Relaxed surfaces of TaVS6 (Pm)

Miller indices refer to the conventional cell with roughly a = 5.0 Å, b = 3.3 Å, c = 9.2 Å, beta = 97.3°. A slab's termination, or an adsorbate's site, needn't be the most stable one. Unless it was free, the lattice is the bulk crystal's, which may come from another functional.

A (101) slab (36 S, 6 Ta and 6 V atoms), relaxed in r2SCAN with the first 26 atoms held:
48
Lattice="6.7378 0 0 3.3689 10.8936 0 0 0 30.0457" pbc="T T F"
S 3.369 5.091 11.843
S 6.738 5.091 11.843
S 3.369 1.856 12.83
S 6.738 1.856 12.83
V 1.684 3.652 12.816
V 5.053 3.652 12.816
Ta 3.369 7.328 13.289
Ta 6.738 7.328 13.289
S 5.053 9.18 13.454
S 8.422 9.18 13.454
S 5.053 5.785 14.332
S 8.422 5.785 14.332
S 3.369 2.982 14.478
S 6.738 2.982 14.478
S 5.053 10.602 15.568
S 8.422 10.602 15.568
S 3.369 7.836 15.902
S 6.738 7.836 15.902
S 3.369 4.601 16.889
S 6.738 4.601 16.889
V 5.053 6.397 16.875
V 8.422 6.397 16.875
Ta 3.369 10.073 17.348
Ta 6.738 10.073 17.348
S 1.684 1.031 17.513
S 5.053 1.031 17.513
S 1.684 4.433 7.609
S 5.053 4.433 7.609
Ta 3.369 4.64 9.351
Ta 6.738 4.64 9.351
S 5.053 6.507 9.554
S 8.422 6.507 9.554
S 1.684 3.072 10.36
S 5.053 3.072 10.36
S 5.053 7.779 11.391
S 8.422 7.779 11.391
S 5.053 8.483 18.337
S 8.422 8.483 18.337
S 3.369 5.747 18.536
S 6.738 5.747 18.536
S 3.369 10.636 19.841
S 6.738 10.636 19.841
V 5.053 9.173 20.717
V 8.422 9.173 20.717
S 3.369 7.473 21.288
S 6.738 7.473 21.288
S 3.369 9.115 22.488
S 6.738 9.115 22.488

A (10-3) slab (48 S, 8 Ta and 8 V atoms), relaxed in r2SCAN with the first 32 atoms held:
64
Lattice="6.7378 0 0 3.3689 16.2359 0 0 0 27.6669" pbc="T T F"
S 3.369 14.825 11.291
S 6.738 14.825 11.291
S 1.684 2.793 11.372
S 5.053 2.793 11.372
V 1.684 0.247 11.97
V 5.053 0.247 11.97
S 1.684 7.726 12.047
S 5.053 7.726 12.047
Ta 3.369 3.828 12.919
Ta 6.738 3.828 12.919
S 3.369 12.405 12.897
S 6.738 12.405 12.897
S 3.369 1.212 13.414
S 6.738 1.212 13.414
S 1.684 5.605 13.458
S 5.053 5.605 13.458
S 3.369 10.751 14.014
S 6.738 10.751 14.014
S 5.053 14.955 14.095
S 8.422 14.955 14.095
V 5.053 12.41 14.693
V 8.422 12.41 14.693
S 1.684 3.653 14.77
S 5.053 3.653 14.77
S 3.369 8.332 15.62
S 6.738 8.332 15.62
Ta 3.369 15.99 15.643
Ta 6.738 15.99 15.643
S 3.369 13.375 16.137
S 6.738 13.375 16.137
S 1.684 1.532 16.182
S 5.053 1.532 16.182
S 3.369 4.462 7.455
S 6.738 4.462 7.455
S 3.369 2.722 8.442
S 6.738 2.722 8.442
S 1.684 6.777 8.704
S 5.053 6.777 8.704
V 1.684 4.345 9.235
V 5.053 4.345 9.235
S 5.053 9.582 9.858
S 8.422 9.582 9.858
S 3.369 0.256 10.183
S 6.738 0.256 10.183
Ta 3.369 7.845 10.223
Ta 6.738 7.845 10.223
S 3.369 5.24 10.724
S 6.738 5.24 10.724
S 5.053 10.975 16.748
S 8.422 10.975 16.748
S 3.369 6.886 17.065
S 6.738 6.886 17.065
V 5.053 8.628 17.359
V 8.422 8.628 17.359
S 5.053 16.014 17.483
S 8.422 16.014 17.483
Ta 3.369 11.863 18.33
Ta 6.738 11.863 18.33
S 3.369 9.394 18.907
S 6.738 9.394 18.907
S 5.053 13.579 19.166
S 8.422 13.579 19.166
S 5.053 11.79 20.193
S 8.422 11.79 20.193

A (102) slab (48 S, 8 Ta and 8 V atoms), relaxed in r2SCAN with the first 40 atoms held:
64
Lattice="6.7378 0 0 3.3689 14.2296 0 0 0 31.5658" pbc="T T F"
S 5.053 8.904 12.045
S 8.422 8.904 12.045
Ta 3.369 7.082 12.415
Ta 6.738 7.082 12.415
V 1.684 3.425 13.009
V 5.053 3.425 13.009
S 3.369 1.707 13.535
S 6.738 1.707 13.535
S 5.053 10.871 13.665
S 8.422 10.871 13.665
S 1.684 5.902 13.855
S 5.053 5.902 13.855
S 3.369 3.256 14.794
S 6.738 3.256 14.794
S 3.369 8.315 14.774
S 6.738 8.315 14.774
S 5.053 12.693 15.152
S 8.422 12.693 15.152
Ta 3.369 10.871 15.522
Ta 6.738 10.871 15.522
V 5.053 7.213 16.117
V 8.422 7.213 16.117
S 3.369 5.495 16.642
S 6.738 5.495 16.642
S 1.684 0.43 16.772
S 5.053 0.43 16.772
S 5.053 9.69 16.962
S 8.422 9.69 16.962
S 3.369 7.045 17.901
S 6.738 7.045 17.901
S 3.369 12.104 17.882
S 6.738 12.104 17.882
S 1.684 2.252 18.259
S 5.053 2.252 18.259
Ta 3.369 0.43 18.63
Ta 6.738 0.43 18.63
V 5.053 11.002 19.224
V 8.422 11.002 19.224
S 3.369 9.284 19.75
S 6.738 9.284 19.75
S 1.684 2.7 7.831
S 5.053 2.7 7.831
S 1.684 5.237 9.079
S 5.053 5.237 9.079
Ta 3.369 3.411 9.441
Ta 6.738 3.411 9.441
S 1.684 7.013 10.489
S 5.053 7.013 10.489
S 1.684 2.197 10.848
S 5.053 2.197 10.848
S 3.369 4.58 11.743
S 6.738 4.58 11.743
S 5.053 13.424 20.033
S 8.422 13.424 20.033
S 3.369 1.709 20.839
S 6.738 1.709 20.839
S 3.369 10.855 21.002
S 6.738 10.855 21.002
V 1.684 0.563 22.107
V 5.053 0.563 22.107
S 3.369 13.336 23.153
S 6.738 13.336 23.153
S 3.369 1.028 23.82
S 6.738 1.028 23.82
